Relaxed structures from a DFT study of the step BH3(g) + H* → BH2* + H2(g) (at a surface Ge atom next to Si) on H-covered Si(001)-2×1

They can include metastable forms, forms that only their symmetry keeps from distorting, and reference structures, such as a clean host or a free molecule. Many lattices were held, and may come from another functional. Learned potentials proposed many of the starting structures, and made any amorphous part.

A slab (1 B, 1 Ge, 49 H and 111 Si atoms), relaxed in r2SCAN+rVV10 with the first 64 atoms held:
162
Lattice="15.3748 0 0 0 15.3748 0 0 0 21" pbc="T T F"
H 1.922 0.789 4.75
H 5.766 0.789 4.75
H 9.609 0.789 4.75
H 13.453 0.789 4.75
H 1.922 3.055 4.75
H 5.766 3.055 4.75
H 9.609 3.055 4.75
H 13.453 3.055 4.75
H 1.922 4.633 4.75
H 5.766 4.633 4.75
H 9.609 4.633 4.75
H 13.453 4.633 4.75
H 1.922 6.899 4.75
H 5.766 6.899 4.75
H 9.609 6.899 4.75
H 13.453 6.899 4.75
H 1.922 8.476 4.75
H 5.766 8.476 4.75
H 9.609 8.476 4.75
H 13.453 8.476 4.75
H 1.922 10.742 4.75
H 5.766 10.742 4.75
H 9.609 10.742 4.75
H 13.453 10.742 4.75
H 1.922 12.32 4.75
H 5.766 12.32 4.75
H 9.609 12.32 4.75
H 13.453 12.32 4.75
H 1.922 14.586 4.75
H 5.766 14.586 4.75
H 9.609 14.586 4.75
H 13.453 14.586 4.75
Si 1.922 1.922 5.718
Si 5.766 1.922 5.718
Si 9.609 1.922 5.718
Si 13.453 1.922 5.718
Si 1.922 5.766 5.718
Si 5.766 5.766 5.718
Si 9.609 5.766 5.718
Si 13.453 5.766 5.718
Si 1.922 9.609 5.718
Si 5.766 9.609 5.718
Si 9.609 9.609 5.718
Si 13.453 9.609 5.718
Si 1.922 13.453 5.718
Si 5.766 13.453 5.718
Si 9.609 13.453 5.718
Si 13.453 13.453 5.718
Si 0 1.922 7.077
Si 3.844 1.922 7.077
Si 7.687 1.922 7.077
Si 11.531 1.922 7.077
Si 0 5.766 7.077
Si 3.844 5.766 7.077
Si 7.687 5.766 7.077
Si 11.531 5.766 7.077
Si 0 9.609 7.077
Si 3.844 9.609 7.077
Si 7.687 9.609 7.077
Si 11.531 9.609 7.077
Si 0 13.453 7.077
Si 3.844 13.453 7.077
Si 7.687 13.453 7.077
Si 11.531 13.453 7.077
Si 3.874 0.002 8.428
Si 7.655 0.001 8.429
Si 11.572 0.002 8.425
Si 15.345 0 8.431
Si 3.878 3.843 8.43
Si 7.658 3.844 8.431
Si 11.574 3.841 8.424
Si 15.35 3.842 8.428
Si 3.876 7.689 8.434
Si 7.654 7.689 8.436
Si 11.555 7.694 8.441
Si 15.34 7.688 8.433
Si 3.872 11.531 8.431
Si 7.655 11.528 8.438
Si 11.547 11.523 8.445
Si 15.339 11.531 8.432
Si 1.923 0 9.704
Si 9.618 0.001 9.686
Si 1.926 3.845 9.705
Si 9.622 3.834 9.689
Si 1.921 7.689 9.705
Si 9.599 7.696 9.726
Si 1.919 11.531 9.704
Si 9.593 11.497 9.741
Si 5.761 0.006 9.863
Si 13.457 0 9.869
Si 5.766 3.847 9.868
Si 13.462 3.838 9.863
Si 5.765 7.699 9.876
Si 13.45 7.691 9.874
Si 5.761 11.533 9.869
Si 13.448 11.531 9.87
Si 1.924 1.922 11.016
Si 9.616 1.917 11.007
Si 1.927 5.767 11.018
Si 9.632 5.751 10.996
Si 1.917 9.61 11.02
Si 1.923 13.453 11.017
Si 9.622 13.459 10.994
Si 9.571 9.581 11.111
Si 5.765 1.925 11.267
Si 13.459 1.92 11.268
Si 5.754 5.772 11.265
Si 13.468 5.757 11.257
Si 5.757 9.62 11.283
Si 13.448 9.615 11.277
Si 5.758 13.462 11.258
Si 13.457 13.454 11.269
Si 7.808 5.73 12.449
Si 0.113 1.922 12.509
Si 3.736 1.923 12.51
Si 7.801 1.924 12.496
Si 11.426 1.916 12.501
Si 11.445 5.745 12.492
Si 0.113 5.764 12.506
Si 3.733 5.77 12.519
Si 0.105 9.612 12.512
Si 3.726 9.61 12.515
Si 11.426 9.61 12.541
Si 0.112 13.453 12.509
Si 3.735 13.454 12.511
Si 7.803 13.501 12.458
Si 11.424 13.456 12.501
Si 7.727 9.657 12.617
Si 0.72 0 13.727
Si 3.127 0.001 13.727
Si 8.408 0.014 13.715
Si 10.814 0 13.722
Si 0.72 3.844 13.727
Si 3.127 3.843 13.73
Si 8.412 3.838 13.708
Si 10.819 3.836 13.719
Si 0.71 7.687 13.725
Si 3.116 7.691 13.736
Si 10.913 7.655 13.747
Si 0.719 11.533 13.729
Si 3.127 11.533 13.732
Si 10.809 11.548 13.736
Si 8.4 11.634 13.726
Ge 8.489 7.496 13.883
H 6.109 8.636 14.617
B 7.289 8.8 14.738
H 0.185 0.001 15.121
H 3.661 0.002 15.121
H 11.348 0 15.116
H 0.184 3.844 15.12
H 3.66 3.841 15.123
H 11.351 3.84 15.113
H 7.868 3.859 15.098
H 11.495 7.631 15.12
H 0.17 7.682 15.117
H 3.635 7.689 15.134
H 0.182 11.536 15.122
H 3.661 11.534 15.125
H 11.334 11.572 15.132
H 7.883 11.792 15.11
H 7.861 15.368 15.103
H 7.745 9.542 15.546

A slab (1 B, 1 Ge, 49 H and 111 Si atoms), relaxed in rev-vdW-DF2 with the first 64 atoms held:
162
Lattice="15.3748 0 0 0 15.3748 0 0 0 21" pbc="T T F"
H 1.922 0.789 4.75
H 5.766 0.789 4.75
H 9.609 0.789 4.75
H 13.453 0.789 4.75
H 1.922 3.055 4.75
H 5.766 3.055 4.75
H 9.609 3.055 4.75
H 13.453 3.055 4.75
H 1.922 4.633 4.75
H 5.766 4.633 4.75
H 9.609 4.633 4.75
H 13.453 4.633 4.75
H 1.922 6.899 4.75
H 5.766 6.899 4.75
H 9.609 6.899 4.75
H 13.453 6.899 4.75
H 1.922 8.476 4.75
H 5.766 8.476 4.75
H 9.609 8.476 4.75
H 13.453 8.476 4.75
H 1.922 10.742 4.75
H 5.766 10.742 4.75
H 9.609 10.742 4.75
H 13.453 10.742 4.75
H 1.922 12.32 4.75
H 5.766 12.32 4.75
H 9.609 12.32 4.75
H 13.453 12.32 4.75
H 1.922 14.586 4.75
H 5.766 14.586 4.75
H 9.609 14.586 4.75
H 13.453 14.586 4.75
Si 1.922 1.922 5.718
Si 5.766 1.922 5.718
Si 9.609 1.922 5.718
Si 13.453 1.922 5.718
Si 1.922 5.766 5.718
Si 5.766 5.766 5.718
Si 9.609 5.766 5.718
Si 13.453 5.766 5.718
Si 1.922 9.609 5.718
Si 5.766 9.609 5.718
Si 9.609 9.609 5.718
Si 13.453 9.609 5.718
Si 1.922 13.453 5.718
Si 5.766 13.453 5.718
Si 9.609 13.453 5.718
Si 13.453 13.453 5.718
Si 0 1.922 7.077
Si 3.844 1.922 7.077
Si 7.687 1.922 7.077
Si 11.531 1.922 7.077
Si 0 5.766 7.077
Si 3.844 5.766 7.077
Si 7.687 5.766 7.077
Si 11.531 5.766 7.077
Si 0 9.609 7.077
Si 3.844 9.609 7.077
Si 7.687 9.609 7.077
Si 11.531 9.609 7.077
Si 0 13.453 7.077
Si 3.844 13.453 7.077
Si 7.687 13.453 7.077
Si 11.531 13.453 7.077
Si 3.874 0.002 8.44
Si 7.656 0.001 8.441
Si 11.574 0.002 8.436
Si 15.347 0 8.443
Si 3.879 3.844 8.443
Si 7.658 3.844 8.444
Si 11.574 3.841 8.435
Si 15.351 3.842 8.441
Si 3.874 7.689 8.446
Si 7.653 7.689 8.448
Si 15.34 7.688 8.445
Si 3.871 11.531 8.444
Si 15.338 11.531 8.444
Si 11.553 7.694 8.454
Si 7.655 11.528 8.451
Si 11.544 11.522 8.459
Si 1.924 0 9.73
Si 9.62 0.001 9.707
Si 1.928 3.846 9.73
Si 9.623 3.833 9.712
Si 1.92 7.69 9.73
Si 1.917 11.532 9.73
Si 9.598 7.696 9.75
Si 9.59 11.493 9.77
Si 5.761 0.008 9.882
Si 13.459 0 9.89
Si 5.767 3.849 9.891
Si 13.463 3.837 9.882
Si 5.764 7.7 9.896
Si 13.45 7.691 9.895
Si 5.76 11.533 9.89
Si 13.447 11.532 9.891
Si 9.618 1.915 11.041
Si 9.635 5.751 11.031
Si 9.623 13.459 11.027
Si 1.927 1.923 11.053
Si 1.929 5.768 11.054
Si 1.916 9.611 11.056
Si 1.924 13.453 11.055
Si 9.567 9.576 11.152
Si 5.766 1.926 11.297
Si 13.46 1.921 11.297
Si 5.755 5.775 11.296
Si 13.47 5.756 11.285
Si 5.758 9.621 11.313
Si 13.448 9.616 11.305
Si 5.756 13.463 11.286
Si 13.457 13.454 11.299
Si 7.8 1.925 12.537
Si 11.43 1.917 12.543
Si 7.809 5.736 12.492
Si 11.452 5.745 12.534
Si 0.112 5.764 12.548
Si 7.799 13.506 12.496
Si 11.426 13.458 12.542
Si 0.112 1.923 12.551
Si 3.741 1.923 12.554
Si 3.737 5.771 12.564
Si 0.1 9.613 12.555
Si 3.727 9.61 12.557
Si 11.43 9.613 12.583
Si 0.109 13.454 12.553
Si 3.739 13.453 12.555
Si 7.721 9.655 12.669
Si 0.716 0.001 13.782
Si 3.133 0.001 13.783
Si 8.404 0.015 13.768
Si 10.819 0.001 13.776
Si 0.717 3.844 13.781
Si 3.133 3.844 13.785
Si 8.409 3.84 13.759
Si 10.824 3.836 13.772
Si 0.703 7.687 13.78
Si 3.118 7.692 13.791
Si 10.928 7.656 13.802
Si 0.713 11.533 13.785
Si 3.13 11.532 13.787
Si 8.395 11.641 13.777
Si 10.812 11.551 13.789
Ge 8.492 7.482 13.971
H 6.082 8.62 14.652
B 7.266 8.811 14.775
H 0.17 0.003 15.184
H 3.678 0.001 15.186
H 11.364 0 15.179
H 0.168 3.845 15.183
H 3.677 3.842 15.188
H 11.366 3.84 15.177
H 7.853 3.86 15.158
H 11.532 7.631 15.18
H 0.15 7.681 15.18
H 3.646 7.69 15.199
H 0.165 11.536 15.187
H 3.677 11.532 15.189
H 11.348 11.574 15.195
H 7.871 11.808 15.171
H 7.844 15.367 15.165
H 7.712 9.558 15.597

A slab (1 B, 1 Ge, 49 H and 111 Si atoms), relaxed in PBEsol with the first 64 atoms held:
162
Lattice="15.3748 0 0 0 15.3748 0 0 0 21" pbc="T T F"
H 1.922 0.789 4.75
H 5.766 0.789 4.75
H 9.609 0.789 4.75
H 13.453 0.789 4.75
H 1.922 3.055 4.75
H 5.766 3.055 4.75
H 9.609 3.055 4.75
H 13.453 3.055 4.75
H 1.922 4.633 4.75
H 5.766 4.633 4.75
H 9.609 4.633 4.75
H 13.453 4.633 4.75
H 1.922 6.899 4.75
H 5.766 6.899 4.75
H 9.609 6.899 4.75
H 13.453 6.899 4.75
H 1.922 8.476 4.75
H 5.766 8.476 4.75
H 9.609 8.476 4.75
H 13.453 8.476 4.75
H 1.922 10.742 4.75
H 5.766 10.742 4.75
H 9.609 10.742 4.75
H 13.453 10.742 4.75
H 1.922 12.32 4.75
H 5.766 12.32 4.75
H 9.609 12.32 4.75
H 13.453 12.32 4.75
H 1.922 14.586 4.75
H 5.766 14.586 4.75
H 9.609 14.586 4.75
H 13.453 14.586 4.75
Si 1.922 1.922 5.718
Si 5.766 1.922 5.718
Si 9.609 1.922 5.718
Si 13.453 1.922 5.718
Si 1.922 5.766 5.718
Si 5.766 5.766 5.718
Si 9.609 5.766 5.718
Si 13.453 5.766 5.718
Si 1.922 9.609 5.718
Si 5.766 9.609 5.718
Si 9.609 9.609 5.718
Si 13.453 9.609 5.718
Si 1.922 13.453 5.718
Si 5.766 13.453 5.718
Si 9.609 13.453 5.718
Si 13.453 13.453 5.718
Si 0 1.922 7.077
Si 3.844 1.922 7.077
Si 7.687 1.922 7.077
Si 11.531 1.922 7.077
Si 0 5.766 7.077
Si 3.844 5.766 7.077
Si 7.687 5.766 7.077
Si 11.531 5.766 7.077
Si 0 9.609 7.077
Si 3.844 9.609 7.077
Si 7.687 9.609 7.077
Si 11.531 9.609 7.077
Si 0 13.453 7.077
Si 3.844 13.453 7.077
Si 7.687 13.453 7.077
Si 11.531 13.453 7.077
Si 3.876 0.002 8.428
Si 7.653 0.001 8.429
Si 11.575 0.003 8.424
Si 15.343 0 8.431
Si 3.881 3.843 8.429
Si 7.657 3.844 8.43
Si 11.579 3.84 8.422
Si 15.35 3.842 8.428
Si 3.877 7.689 8.433
Si 7.653 7.689 8.436
Si 11.556 7.694 8.442
Si 15.338 7.689 8.433
Si 3.871 11.532 8.43
Si 7.654 11.528 8.438
Si 11.543 11.521 8.448
Si 15.334 11.531 8.432
Si 1.923 0 9.703
Si 9.618 -0.001 9.683
Si 1.928 3.845 9.704
Si 9.624 3.831 9.685
Si 1.921 7.689 9.705
Si 9.599 7.698 9.727
Si 1.916 11.531 9.703
Si 9.588 11.485 9.75
Si 5.761 0.009 9.864
Si 13.458 -0.001 9.87
Si 5.767 3.848 9.869
Si 13.465 3.837 9.863
Si 5.764 7.701 9.875
Si 13.45 7.692 9.875
Si 5.759 11.537 9.867
Si 13.445 11.531 9.872
Si 1.925 1.923 11.018
Si 9.616 1.915 11.008
Si 9.641 5.749 10.992
Si 1.93 5.767 11.02
Si 1.918 9.611 11.022
Si 1.923 13.453 11.019
Si 9.623 13.456 10.993
Si 9.562 9.572 11.13
Si 5.765 1.927 11.267
Si 13.46 1.92 11.267
Si 5.755 5.774 11.262
Si 13.474 5.756 11.254
Si 5.755 9.625 11.275
Si 13.448 9.615 11.279
Si 5.756 13.464 11.256
Si 13.456 13.453 11.269
Si 7.813 5.733 12.439
Si 0.112 1.923 12.508
Si 3.738 1.924 12.509
Si 7.801 1.931 12.495
Si 11.429 1.914 12.499
Si 11.454 5.74 12.486
Si 0.116 5.765 12.506
Si 3.737 5.77 12.518
Si 0.105 9.611 12.512
Si 3.729 9.612 12.513
Si 11.429 9.607 12.545
Si 0.11 13.454 12.509
Si 3.735 13.454 12.51
Si 7.801 13.513 12.453
Si 11.424 13.455 12.5
Si 7.709 9.67 12.628
Si 0.724 0.001 13.722
Si 3.124 0.002 13.723
Si 8.413 0.021 13.71
Si 10.811 -0.001 13.718
Si 0.725 3.844 13.723
Si 3.125 3.844 13.726
Si 8.422 3.845 13.702
Si 10.82 3.834 13.712
Si 10.916 7.645 13.742
Si 0.72 7.687 13.723
Si 3.12 7.692 13.731
Si 0.722 11.533 13.726
Si 3.122 11.534 13.728
Si 10.803 11.548 13.732
Si 8.401 11.647 13.721
Ge 8.499 7.48 13.893
H 6.121 8.667 14.57
B 7.315 8.856 14.654
H 0.19 0.002 15.131
H 3.657 0.002 15.131
H 11.344 0.001 15.126
H 0.19 3.845 15.131
H 3.657 3.842 15.135
H 11.351 3.84 15.122
H 7.878 3.868 15.106
H 11.497 7.617 15.131
H 0.181 7.682 15.13
H 3.646 7.692 15.141
H 0.187 11.536 15.134
H 3.656 11.536 15.136
H 11.327 11.576 15.144
H 7.884 11.804 15.121
H 7.866 15.37 15.113
H 7.787 9.581 15.488
